Relaxed structures from a DFT study of an N dangling bond (backed by two Si) near the interface of Si3N4 on the polar faces of GaN

They can include metastable forms and reference structures, such as a clean host or a free molecule. Learned potentials proposed many of the starting structures, and made any amorphous part.

A reaction's end (Ga75H22N146Si50, net moment 1 μB), relaxed in r2SCAN:
293
Lattice="11.4786 0 0 -0.4415 11.4701 0 -0.2932 -0.2245 23.9293" pbc="T T T"
H 7.238 10.307 0.019
N 10.153 1.236 0.441
N 0.026 6.633 0.541
N 9.177 4.408 0.683
N 1.679 0.437 0.836
N 6.986 1.97 0.793
N 3.832 2.718 0.836
N 0.755 3.571 0.834
N 6.125 4.985 0.761
N 2.161 8.861 0.826
N 10.532 9.64 0.778
N 4.296 11.095 0.779
N 3.051 5.781 0.859
N 8.297 7.36 0.923
N 5.258 8.083 0.889
N 7.411 10.409 1.008
Ga 8.731 2.503 1.248
Ga 10.128 7.844 1.343
Ga 9.226 10.977 1.313
Ga 6.522 0.278 1.444
Ga 0.396 1.683 1.355
Ga 5.685 3.176 1.405
Ga 10.944 4.879 1.416
Ga 4.746 6.266 1.409
Ga 1.778 7.034 1.361
Ga 0.835 10.187 1.381
Ga 3.365 0.906 1.451
Ga 2.577 4.09 1.461
Ga 7.839 5.565 1.456
Ga 3.91 9.342 1.488
Ga 6.992 8.619 1.554
N 0.349 1.746 3.332
N 8.79 2.509 3.265
N 10.961 4.837 3.336
N 1.687 7.094 3.346
N 10.1 7.852 3.306
N 9.214 10.943 3.292
N 6.527 0.202 3.397
N 3.467 0.953 3.401
N 5.648 3.265 3.364
N 2.564 4.007 3.403
N 7.869 5.554 3.376
N 4.809 6.321 3.379
N 3.903 9.369 3.407
N 0.809 10.128 3.355
N 6.996 8.617 3.458
Ga 1.675 0.455 3.983
Ga 10.085 1.242 3.987
Ga 7.006 2.001 3.955
Ga 3.895 2.739 4.023
Ga 0.797 3.514 3.993
Ga 9.204 4.272 3.978
Ga 6.096 5.034 4.016
Ga 3.018 5.812 3.978
Ga -0.058 6.607 4.011
Ga 8.345 7.34 4.012
Ga 2.115 8.867 4.016
Ga 10.525 9.652 3.971
Ga 7.45 10.432 4.002
Ga 5.223 8.088 4.053
Ga 4.338 11.162 4.051
N 7.002 1.992 5.926
N 0.803 3.515 5.949
N 9.209 4.279 5.929
N 3.016 5.81 5.943
N 10.523 9.652 5.931
N 1.681 0.462 5.956
N 10.087 1.228 5.951
N 3.896 2.748 5.974
N 6.109 5.037 5.957
N -0.072 6.588 5.958
N 8.337 7.349 5.953
N 5.221 8.1 5.986
N 2.124 8.881 5.964
N 7.448 10.419 5.953
N 4.337 11.164 5.994
Ga 6.554 0.214 6.594
Ga 3.44 0.97 6.617
Ga 0.373 1.736 6.619
Ga 8.757 2.497 6.582
Ga 5.668 3.248 6.588
Ga 2.571 4.028 6.595
Ga 10.974 4.793 6.586
Ga 7.878 5.558 6.559
Ga 4.778 6.304 6.595
Ga 1.707 7.091 6.588
Ga 10.097 7.883 6.596
Ga 6.998 8.63 6.572
Ga 3.888 9.376 6.607
Ga 0.803 10.156 6.616
Ga 9.21 10.916 6.605
N 8.754 2.502 8.534
N 5.662 3.242 8.539
N 10.987 4.796 8.539
N 7.875 5.571 8.496
N 4.783 6.294 8.542
N 1.713 7.094 8.53
N 10.104 7.91 8.545
N 6.992 8.632 8.515
N 3.887 9.362 8.546
N 6.542 0.2 8.556
N 3.44 0.972 8.572
N 0.383 1.732 8.592
N 2.572 4.024 8.553
N 0.812 10.154 8.587
N 9.209 10.915 8.566
Ga 9.2 4.306 9.125
Ga -0.059 6.607 9.133
Ga 8.329 7.36 9.116
Ga 5.229 8.088 9.136
Ga 10.081 1.233 9.192
Ga 6.988 1.984 9.185
Ga 3.892 2.756 9.212
Ga 0.828 3.519 9.236
Ga 6.123 5.022 9.153
Ga 3.008 5.806 9.194
Ga 2.129 8.864 9.218
Ga 7.438 10.402 9.183
Ga 4.313 11.147 9.171
Ga 1.702 0.448 9.279
Ga 10.541 9.685 9.279
N 9.194 4.345 11.049
N 8.341 7.382 11.031
N 10.058 1.248 11.133
N 6.137 4.99 11.103
N 3.001 5.807 11.14
N -0.063 6.642 11.052
N 5.241 8.052 11.072
N 4.272 11.099 11.107
N 6.989 1.966 11.153
N 3.892 2.762 11.167
N 0.824 3.531 11.233
N 2.142 8.838 11.176
N 7.425 10.399 11.152
N 1.713 0.433 11.261
N 10.55 9.748 11.313
Ga 10.959 4.873 11.644
Ga 6.471 0.16 11.711
Ga 8.769 2.57 11.697
Ga 7.866 5.629 11.711
Ga 4.793 6.257 11.699
Ga 10.088 7.902 11.727
Ga 6.994 8.592 11.699
Ga 3.928 9.288 11.746
Ga 0.347 1.716 11.848
Ga 5.663 3.223 11.773
Ga 1.672 7.056 11.812
Ga 3.485 0.969 11.859
Ga 2.599 4.057 11.918
Ga 9.123 11.004 11.863
Ga 0.925 10.109 12.006
H 3.757 1.122 13.44
H 0.203 1.52 13.385
N 6.096 -0.008 13.542
N 8.941 2.955 13.552
N 10.798 5.204 13.576
N 8.082 5.78 13.626
N 5.01 6.104 13.595
N 9.995 7.824 13.626
N 6.98 8.285 13.589
N 1.4 7.129 13.735
N 4.055 8.683 13.739
N 2.945 4.277 13.791
N 9.022 -0.009 13.928
N 5.571 3.135 13.86
H -0.012 4.538 13.996
N 1.562 9.816 13.956
H 6.54 3.386 14.094
Si 9.156 4.579 14.069
Si 8.398 7.423 14.145
H 4.26 9.62 14.12
Si 5.492 7.611 14.191
Si 4.549 4.651 14.348
Si -0.22 6.841 14.261
H 0.452 2.651 14.445
Si 2.381 8.338 14.478
H 9.319 10.962 14.477
Si 5.591 1.325 14.57
Si 6.954 11.167 14.612
Si 8.83 1.71 14.705
N 0.555 3.393 15.143
N 7.251 1.365 15.271
Si 2.175 3.905 15.261
Si 0.888 10.595 15.251
N 1.513 0.802 15.504
N 9.238 4.353 15.738
N 10.663 10.64 15.677
N 3.363 2.734 15.843
N 4.648 0.451 15.897
N 10.09 1.837 15.906
N 5.689 7.644 15.903
N 8.464 7.859 15.853
N 6.584 10.169 15.924
N -0.392 6.792 16.012
N 4.68 4.838 16.079
Si 10.625 3.454 16.168
N 2.799 8.039 16.166
Si -0.111 0.801 16.28
Si 3.014 1.173 16.276
H 7.096 4.05 16.269
H 9.098 5.147 16.349
N 1.939 5.253 16.391
Si 7.032 8.584 16.44
Si 9.8 7.586 16.896
Si 4.369 7.922 16.898
N 1.283 10.024 16.894
Si 5.265 10.86 16.915
Si 4.531 3.343 16.976
H 6.402 2.051 17.071
Si 3.43 5.394 17.201
Si 0.492 5.751 17.151
Si -0.369 10.194 17.298
N 4.243 9.572 17.528
N 11.073 4.203 17.613
Si 2.506 9.164 17.601
N 5.669 2.342 17.723
H 6.8 6.048 17.838
N 2.585 1.348 17.924
N 10.297 8.913 17.94
N -0.151 0.313 18.002
N 9.391 6.431 18.084
N 4.053 6.695 18.1
N 6.847 0.115 18.172
N 3.485 4 18.194
N 7.081 8.762 18.152
H 2.035 0.608 18.335
H 8.738 2.133 18.645
N 0.599 6.745 18.587
Si 7.919 5.986 18.791
Si 2.664 2.727 18.933
Si 7.365 10.355 18.88
Si 10.055 3.88 19.048
N 9.635 2.2 19.118
Si 5.904 1.265 19.153
N 8.348 4.421 19.332
N 2.101 8.846 19.336
Si 10.355 0.68 19.418
Si 10.559 6.507 19.37
N 8.972 10.668 19.504
Si 10.104 9.292 19.644
Si 6.497 8.12 19.719
Si 4.27 6.271 19.823
Si 1.599 7.264 19.941
N 4.969 -0.073 19.953
N 1.29 3.023 19.962
N 3.804 2.296 20.12
N 10.92 4.972 20.074
N 5.421 4.896 20.163
N 7.494 6.856 20.247
N 2.558 5.856 20.271
N 9.893 7.766 20.316
N 4.889 7.918 20.272
N 6.633 9.749 20.317
N 6.393 2.468 20.367
Si 7.109 4.032 20.434
N 2.135 0.315 20.508
Si 1.117 4.649 20.61
N -0.035 9.885 20.599
Si 1.711 10.06 20.584
Si 3.768 0.737 20.795
Si 4.889 3.363 20.753
Si 4.774 9.731 20.804
N 10.981 0.933 21.134
Si 1.123 1.595 21.053
H -0.394 10.699 21.114
Si 8.688 7.368 21.47
H 0.158 8.23 21.521
N 0.699 7.366 21.562
N 3.13 9.872 21.679
Si 7.254 10.091 21.916
N 8.356 0.283 22.146
N 7.357 4.3 22.172
N 0.767 4.828 22.32
N 8.2 8.744 22.32
N 4.511 3.636 22.412
N 9.541 6.025 22.362
N 5.523 10.143 22.405
H 7.556 0.822 22.499
N 4.071 0.937 22.472
Si 9.796 1.258 22.498
N 1.668 2.299 22.536
N 10.114 3.033 22.518
H 5.488 6.12 22.562
Si -0.168 6.237 22.648
Si 8.963 4.395 22.835
Si 5.78 4.723 22.941
Si 3.421 2.405 23.044
Si 0.374 3.351 23.041
Si 4.044 10.826 22.959
H 1.926 8.635 23.733
H 10.167 9.4 23.686
H 7.95 7.289 23.841
H 5.004 7.913 23.798

A reaction's end (Ga75H20N146Si50, net moment 1 μB), relaxed in r2SCAN:
291
Lattice="11.4786 0 0 -0.4415 11.4701 0 -0.2932 -0.2245 23.9293" pbc="T T T"
H 7.243 10.296 0.023
N 10.16 1.23 0.444
N 0.031 6.629 0.544
N 9.181 4.401 0.68
N 1.686 0.432 0.838
N 6.994 1.961 0.793
N 3.84 2.715 0.832
N 0.762 3.566 0.837
N 6.138 4.977 0.763
N 2.167 8.855 0.829
N 10.539 9.635 0.782
N 4.303 11.088 0.784
N 3.059 5.775 0.86
N 8.305 7.354 0.928
N 5.266 8.077 0.892
N 7.418 10.401 1.012
Ga 8.738 2.497 1.252
Ga 10.135 7.84 1.349
Ga 9.233 10.971 1.317
Ga 6.529 0.271 1.449
Ga 0.404 1.678 1.358
Ga 5.693 3.168 1.405
Ga 10.948 4.873 1.417
Ga 4.754 6.259 1.41
Ga 1.785 7.027 1.363
Ga 0.843 10.182 1.385
Ga 3.373 0.903 1.451
Ga 2.585 4.084 1.461
Ga 7.849 5.559 1.46
Ga 3.917 9.335 1.492
Ga 6.999 8.612 1.56
N 0.356 1.74 3.335
N 8.796 2.504 3.268
N 10.966 4.831 3.337
N 1.693 7.088 3.349
N 10.106 7.846 3.31
N 9.22 10.937 3.296
N 6.533 0.196 3.401
N 3.474 0.947 3.402
N 5.655 3.258 3.366
N 2.571 4.001 3.404
N 7.876 5.548 3.38
N 4.816 6.315 3.381
N 3.91 9.362 3.411
N 0.815 10.122 3.359
N 7.002 8.611 3.463
Ga 1.682 0.45 3.986
Ga 10.091 1.236 3.99
Ga 7.012 1.995 3.96
Ga 3.902 2.733 4.026
Ga 0.804 3.509 3.995
Ga 9.211 4.266 3.983
Ga 6.102 5.028 4.019
Ga 3.025 5.805 3.981
Ga -0.051 6.601 4.014
Ga 8.352 7.334 4.017
Ga 2.122 8.86 4.019
Ga 10.531 9.646 3.974
Ga 7.456 10.427 4.007
Ga 5.229 8.081 4.058
Ga 4.343 11.156 4.054
N 7.007 1.986 5.931
N 9.215 4.273 5.933
N 3.023 5.803 5.946
N 10.527 9.647 5.933
N 1.688 0.456 5.958
N 10.092 1.222 5.954
N 3.902 2.742 5.977
N 0.81 3.51 5.95
N 6.115 5.031 5.96
N -0.066 6.582 5.96
N 8.343 7.343 5.957
N 5.227 8.094 5.991
N 2.131 8.874 5.967
N 7.453 10.414 5.958
N 4.343 11.158 5.997
Ga 6.559 0.208 6.6
Ga 3.446 0.964 6.621
Ga 0.379 1.731 6.62
Ga 8.762 2.491 6.586
Ga 5.673 3.242 6.594
Ga 2.577 4.022 6.599
Ga 10.98 4.787 6.589
Ga 7.884 5.552 6.564
Ga 4.784 6.298 6.599
Ga 1.713 7.084 6.592
Ga 10.103 7.877 6.599
Ga 7.004 8.625 6.578
Ga 3.894 9.371 6.612
Ga 0.808 10.149 6.616
Ga 9.214 10.91 6.61
N 8.758 2.496 8.539
N 5.667 3.235 8.546
N 10.994 4.789 8.541
N 7.879 5.565 8.501
N 4.79 6.287 8.546
N 1.719 7.087 8.533
N 10.109 7.903 8.548
N 6.997 8.629 8.522
N 6.546 0.195 8.562
N 3.446 0.965 8.576
N 0.388 1.728 8.591
N 2.579 4.017 8.559
N 3.893 9.357 8.552
N 0.816 10.145 8.585
N 9.212 10.908 8.571
Ga 9.206 4.301 9.126
Ga -0.052 6.6 9.136
Ga 8.335 7.354 9.12
Ga 5.234 8.081 9.141
Ga 10.087 1.227 9.193
Ga 6.993 1.978 9.193
Ga 3.898 2.747 9.221
Ga 0.835 3.512 9.241
Ga 6.128 5.015 9.159
Ga 3.015 5.799 9.199
Ga 2.134 8.858 9.219
Ga 7.44 10.4 9.194
Ga 4.318 11.142 9.183
Ga 1.704 0.44 9.275
Ga 10.545 9.679 9.281
N 9.201 4.342 11.049
N 8.345 7.377 11.035
N 10.065 1.242 11.132
N 6.142 4.982 11.113
N 3.008 5.801 11.145
N -0.056 6.635 11.055
N 5.247 8.044 11.077
N 4.276 11.095 11.119
N 1.708 0.423 11.246
N 6.996 1.961 11.163
N 3.898 2.752 11.176
N 0.832 3.526 11.24
N 2.146 8.832 11.177
N 7.422 10.4 11.165
N 10.553 9.74 11.312
Ga 10.965 4.867 11.649
Ga 6.466 0.162 11.737
Ga 8.78 2.565 11.695
Ga 7.874 5.622 11.714
Ga 4.799 6.25 11.709
Ga 10.094 7.896 11.728
Ga 7 8.588 11.701
Ga 3.932 9.282 11.745
Ga 0.354 1.707 11.848
Ga 5.668 3.213 11.778
Ga 1.678 7.05 11.815
Ga 3.472 0.958 11.877
Ga 2.61 4.05 11.925
Ga 9.128 10.999 11.866
Ga 0.928 10.105 12.001
H 3.627 1.082 13.443
H 0.223 1.511 13.387
N 8.975 2.948 13.545
N 6.092 0.03 13.58
N 10.801 5.206 13.58
N 8.088 5.773 13.631
N 5.024 6.101 13.607
N 10.002 7.822 13.627
N 6.99 8.283 13.591
N 1.409 7.125 13.739
N 4.066 8.68 13.741
N 2.965 4.284 13.799
N 9.05 -0.021 13.918
N 5.601 3.139 13.892
H -0.008 4.539 13.997
N 1.571 9.811 13.959
H 6.571 3.418 14.092
Si 9.163 4.572 14.077
Si 8.407 7.417 14.145
H 4.273 9.62 14.115
Si 5.503 7.611 14.194
Si -0.212 6.838 14.262
H 0.457 2.659 14.446
Si 4.568 4.65 14.367
Si 2.39 8.334 14.479
H 9.342 10.943 14.466
Si 5.695 1.38 14.644
Si 6.982 11.173 14.614
Si 8.878 1.706 14.702
N 0.557 3.408 15.137
N 7.324 1.363 15.287
Si 2.174 3.917 15.257
Si 0.898 10.587 15.255
N 1.528 0.792 15.517
N 9.218 4.326 15.742
N 10.674 10.635 15.681
N 3.343 2.739 15.842
N 10.125 1.834 15.908
N 5.7 7.644 15.905
N 8.476 7.854 15.853
N 6.604 10.167 15.921
N 4.719 0.547 15.979
N -0.379 6.789 16.013
N 4.715 4.813 16.103
Si 10.627 3.46 16.169
N 2.812 8.041 16.169
Si -0.094 0.793 16.289
Si 3.008 1.188 16.306
H 9.048 5.109 16.358
N 1.96 5.258 16.397
Si 7.047 8.58 16.441
Si 9.811 7.58 16.895
Si 4.382 7.931 16.897
N 1.291 10.017 16.898
Si 5.313 10.869 16.933
Si 4.501 3.314 16.981
Si 3.454 5.396 17.207
Si 0.505 5.751 17.154
Si -0.361 10.185 17.302
N 4.256 9.589 17.513
N 11.081 4.206 17.612
Si 2.519 9.167 17.606
N 5.509 2.243 17.785
H 6.811 6.045 17.829
N 2.553 1.358 17.945
N 10.304 8.906 17.945
N -0.143 0.301 18.01
N 9.399 6.43 18.083
N 4.069 6.704 18.101
N 6.888 0.091 18.177
N 3.482 4.009 18.21
N 7.093 8.751 18.156
H 1.939 0.649 18.318
H 8.768 2.121 18.586
N 0.605 6.742 18.593
Si 7.928 5.989 18.785
Si 7.392 10.335 18.891
Si 2.65 2.734 18.953
Si 10.061 3.875 19.047
Si 5.934 1.218 19.123
N 9.637 2.193 19.113
N 8.351 4.42 19.32
N 2.115 8.844 19.339
Si 10.362 0.677 19.425
Si 10.563 6.506 19.371
N 8.989 10.658 19.517
Si 6.5 8.114 19.724
Si 10.119 9.285 19.651
Si 4.27 6.281 19.826
Si 1.603 7.263 19.947
N 4.978 -0.063 19.958
N 1.248 3.02 19.953
N 10.913 4.974 20.077
N 3.721 2.333 20.205
N 5.42 4.91 20.162
N 7.497 6.847 20.246
N 6.362 2.492 20.28
N 2.563 5.856 20.276
N 9.896 7.761 20.32
N 4.892 7.922 20.276
N 6.642 9.743 20.322
Si 7.104 4.047 20.415
N 2.14 0.307 20.519
Si 1.104 4.644 20.613
N -0.023 9.875 20.607
Si 1.723 10.057 20.59
Si 4.868 3.38 20.74
Si 3.771 0.749 20.801
Si 4.779 9.732 20.811
N 10.986 0.926 21.138
Si 1.128 1.592 21.056
H -0.383 10.691 21.118
Si 8.692 7.361 21.472
H 0.164 8.229 21.529
N 0.701 7.362 21.567
N 3.14 9.865 21.684
Si 7.26 10.084 21.922
N 8.36 0.278 22.154
N 7.366 4.27 22.157
N 0.767 4.825 22.323
N 8.202 8.734 22.324
N 4.537 3.63 22.414
N 9.541 6.017 22.365
N 5.532 10.14 22.409
N 4.084 0.93 22.478
Si 9.804 1.25 22.502
N 1.674 2.299 22.537
N 10.123 3.025 22.519
H 7.572 0.798 22.56
H 5.526 6.112 22.562
Si -0.167 6.233 22.653
Si 8.97 4.383 22.83
Si 5.8 4.711 22.943
Si 3.433 2.403 23.037
Si 0.381 3.346 23.045
Si 4.051 10.82 22.964
H 1.933 8.63 23.737
H 10.175 9.394 23.69
H 7.957 7.285 23.846
H 5.012 7.909 23.802

A reaction's end (Ga75H22N146Si50, net moment 1 μB), relaxed in HSE06:
293
Lattice="11.4786 0 0 -0.4415 11.4701 0 -0.2932 -0.2245 23.9293" pbc="T T T"
H 7.245 10.295 0.027
N 10.161 1.231 0.45
N 0.027 6.63 0.54
N 9.183 4.401 0.679
N 6.997 1.96 0.814
N 3.844 2.716 0.83
N 0.762 3.566 0.838
N 6.138 4.977 0.761
N 2.167 8.856 0.837
N 10.539 9.636 0.792
N 4.305 11.084 0.782
N 1.687 0.433 0.861
N 3.058 5.776 0.882
N 8.307 7.357 0.931
N 5.267 8.076 0.9
N 7.418 10.4 1.014
Ga 8.74 2.498 1.256
Ga 9.231 10.971 1.323
Ga 3.378 0.904 1.45
Ga 0.405 1.681 1.363
Ga 5.693 3.17 1.407
Ga 10.95 4.875 1.413
Ga 4.756 6.258 1.414
Ga 1.781 7.028 1.365
Ga 10.135 7.841 1.353
Ga 0.842 10.182 1.395
Ga 6.53 0.267 1.453
Ga 2.586 4.081 1.463
Ga 7.849 5.56 1.457
Ga 3.917 9.334 1.497
Ga 7 8.612 1.565
N 0.354 1.742 3.34
N 8.797 2.505 3.272
N 10.966 4.832 3.335
N 10.106 7.846 3.315
N 9.219 10.938 3.301
N 6.533 0.194 3.405
N 3.477 0.948 3.403
N 5.655 3.26 3.368
N 2.571 3.999 3.406
N 7.876 5.548 3.378
N 4.817 6.315 3.385
N 1.691 7.089 3.352
N 3.91 9.362 3.415
N 0.814 10.122 3.367
N 7.003 8.611 3.468
Ga 1.684 0.452 3.983
Ga 10.091 1.237 3.993
Ga 7.012 1.995 3.958
Ga 3.902 2.733 4.027
Ga 0.803 3.51 3.995
Ga 9.211 4.268 3.982
Ga 6.103 5.028 4.02
Ga 3.025 5.805 3.977
Ga -0.052 6.6 4.016
Ga 8.351 7.333 4.018
Ga 2.122 8.86 4.022
Ga 10.53 9.647 3.978
Ga 7.456 10.426 4.01
Ga 5.229 8.081 4.06
Ga 4.343 11.156 4.057
N 7.006 1.986 5.931
N 9.214 4.274 5.934
N 3.022 5.804 5.944
N 10.526 9.647 5.937
N 1.688 0.457 5.958
N 10.091 1.222 5.957
N 3.902 2.742 5.978
N 0.809 3.511 5.951
N 6.115 5.031 5.962
N -0.066 6.582 5.962
N 8.342 7.343 5.959
N 5.226 8.094 5.994
N 2.13 8.874 5.97
N 7.453 10.413 5.962
N 4.343 11.158 6
Ga 6.558 0.208 6.6
Ga 3.446 0.964 6.62
Ga 0.38 1.731 6.618
Ga 8.761 2.492 6.585
Ga 5.673 3.242 6.592
Ga 2.577 4.023 6.597
Ga 10.98 4.788 6.589
Ga 7.883 5.552 6.564
Ga 4.783 6.298 6.599
Ga 1.713 7.083 6.591
Ga 10.102 7.877 6.599
Ga 7.003 8.624 6.579
Ga 3.894 9.37 6.613
Ga 0.808 10.15 6.616
Ga 9.214 10.91 6.611
N 8.756 2.497 8.538
N 5.667 3.236 8.545
N 10.992 4.791 8.541
N 7.878 5.565 8.502
N 4.788 6.287 8.546
N 1.718 7.087 8.533
N 10.107 7.903 8.548
N 6.995 8.628 8.523
N 6.546 0.195 8.562
N 3.446 0.965 8.575
N 0.387 1.728 8.589
N 2.579 4.018 8.556
N 3.892 9.356 8.553
N 0.814 10.145 8.585
N 9.21 10.908 8.572
Ga 9.205 4.301 9.123
Ga -0.054 6.602 9.133
Ga 8.333 7.355 9.119
Ga 5.233 8.08 9.142
Ga 10.086 1.228 9.189
Ga 6.991 1.978 9.191
Ga 3.897 2.748 9.216
Ga 0.835 3.513 9.235
Ga 6.126 5.016 9.158
Ga 3.014 5.8 9.198
Ga 2.132 8.859 9.217
Ga 7.438 10.399 9.193
Ga 4.318 11.141 9.18
Ga 1.704 0.44 9.272
Ga 10.544 9.678 9.28
N 9.201 4.342 11.046
N 8.343 7.378 11.034
N 10.063 1.242 11.128
N 6.14 4.981 11.111
N 3.007 5.804 11.145
N -0.058 6.638 11.052
N 5.245 8.042 11.08
N 4.277 11.091 11.117
N 1.709 0.422 11.244
N 6.993 1.96 11.162
N 3.897 2.753 11.173
N 0.832 3.528 11.231
N 2.143 8.833 11.176
N 7.42 10.398 11.166
N 10.551 9.74 11.312
Ga 10.966 4.869 11.64
Ga 6.465 0.161 11.735
Ga 8.778 2.566 11.689
Ga 7.872 5.622 11.709
Ga 4.798 6.247 11.713
Ga 10.09 7.895 11.729
Ga 6.997 8.585 11.704
Ga 3.929 9.278 11.743
Ga 0.353 1.71 11.837
Ga 5.665 3.214 11.774
Ga 1.674 7.053 11.814
Ga 3.475 0.957 11.867
Ga 2.609 4.052 11.919
Ga 9.127 11 11.857
Ga 0.926 10.106 11.998
H 3.65 1.088 13.442
H 0.222 1.511 13.382
N 8.975 2.951 13.538
N 6.085 0.027 13.579
N 10.808 5.208 13.567
N 8.09 5.77 13.622
N 5.025 6.089 13.612
N 9.994 7.817 13.627
N 6.983 8.275 13.595
N 1.4 7.133 13.738
N 4.058 8.672 13.74
N 2.957 4.29 13.796
N 9.043 -0.016 13.918
N 5.589 3.132 13.893
H -0.011 4.54 13.993
N 1.564 9.814 13.961
H 6.556 3.41 14.098
Si 9.174 4.577 14.059
Si 8.401 7.409 14.146
H 4.271 9.607 14.114
Si 5.496 7.602 14.195
Si -0.218 6.838 14.26
Si 4.556 4.641 14.371
H 0.457 2.655 14.455
Si 2.382 8.339 14.48
H 9.333 10.95 14.467
Si 5.677 1.377 14.633
Si 6.974 11.176 14.611
Si 8.879 1.708 14.69
N 0.553 3.41 15.136
N 7.316 1.364 15.268
Si 2.165 3.928 15.255
Si 0.888 10.585 15.258
N 1.514 0.788 15.524
N 9.249 4.353 15.718
N 10.664 10.637 15.682
N 3.316 2.738 15.83
N 10.119 1.841 15.904
N 5.694 7.645 15.906
N 8.467 7.848 15.854
N 6.599 10.172 15.921
N 4.708 0.554 15.977
N -0.387 6.79 16.011
N 4.698 4.8 16.109
Si 10.629 3.468 16.165
N 2.807 8.046 16.17
Si -0.105 0.792 16.289
Si 2.988 1.192 16.317
H 9.06 5.123 16.342
N 1.95 5.263 16.396
Si 7.04 8.582 16.437
Si 9.805 7.577 16.895
Si 4.377 7.935 16.897
N 1.278 10.013 16.896
Si 5.308 10.872 16.932
Si 4.454 3.303 16.978
H 7.661 2.545 17.132
Si 3.441 5.397 17.211
Si 0.493 5.754 17.154
Si -0.371 10.184 17.3
H 7.807 3.182 17.484
N 4.248 9.593 17.505
N 11.075 4.211 17.615
Si 2.512 9.168 17.6
N 5.349 2.146 17.782
H 6.822 6.031 17.848
N 2.508 1.365 17.947
N 10.293 8.905 17.941
N -0.155 0.298 18.009
N 9.405 6.428 18.088
N 4.063 6.706 18.099
N 6.873 0.096 18.177
N 3.467 4.013 18.218
N 7.086 8.758 18.154
H 1.832 0.694 18.28
H 8.82 2.143 18.591
N 0.605 6.752 18.585
Si 7.94 5.993 18.805
Si 7.386 10.341 18.889
Si 2.646 2.729 18.962
Si 5.902 1.203 19.13
N 9.671 2.204 19.149
Si 10.088 3.882 19.069
N 2.118 8.845 19.335
Si 10.371 0.678 19.441
N 8.381 4.441 19.368
Si 10.571 6.515 19.373
N 8.984 10.662 19.515
Si 10.112 9.289 19.644
Si 6.498 8.12 19.72
Si 4.271 6.283 19.822
Si 1.603 7.264 19.938
N 4.972 -0.076 19.969
N 1.253 3.027 19.969
N 10.939 4.99 20.082
N 3.721 2.321 20.209
N 6.356 2.501 20.247
N 5.421 4.913 20.167
N 2.565 5.862 20.276
N 7.494 6.857 20.252
N 9.892 7.767 20.32
N 4.891 7.926 20.269
N 6.639 9.747 20.32
Si 7.107 4.046 20.422
N 2.135 0.307 20.524
Si 1.121 4.655 20.622
N -0.022 9.877 20.59
Si 1.723 10.057 20.582
Si 4.87 3.376 20.731
Si 3.764 0.737 20.81
Si 4.776 9.732 20.812
Si 1.133 1.596 21.065
H -0.379 10.689 21.108
N 10.994 0.918 21.155
N 0.692 7.358 21.55
Si 8.689 7.364 21.472
H 0.15 8.219 21.502
N 3.14 9.871 21.679
Si 7.262 10.083 21.919
N 8.369 0.271 22.165
N 7.366 4.26 22.161
N 0.772 4.827 22.33
N 8.198 8.732 22.326
N 4.543 3.62 22.407
N 9.538 6.016 22.361
N 5.532 10.136 22.406
N 4.081 0.926 22.484
Si 9.811 1.247 22.513
N 1.679 2.302 22.545
N 10.128 3.023 22.526
H 7.58 0.793 22.56
H 5.522 6.103 22.558
Si -0.173 6.23 22.644
Si 8.972 4.381 22.831
Si 5.801 4.702 22.939
Si 3.436 2.402 23.035
Si 0.382 3.348 23.047
Si 4.053 10.817 22.962
H 1.931 8.635 23.747
H 10.176 9.396 23.703
H 5.014 7.909 23.812
H 7.963 7.292 23.851
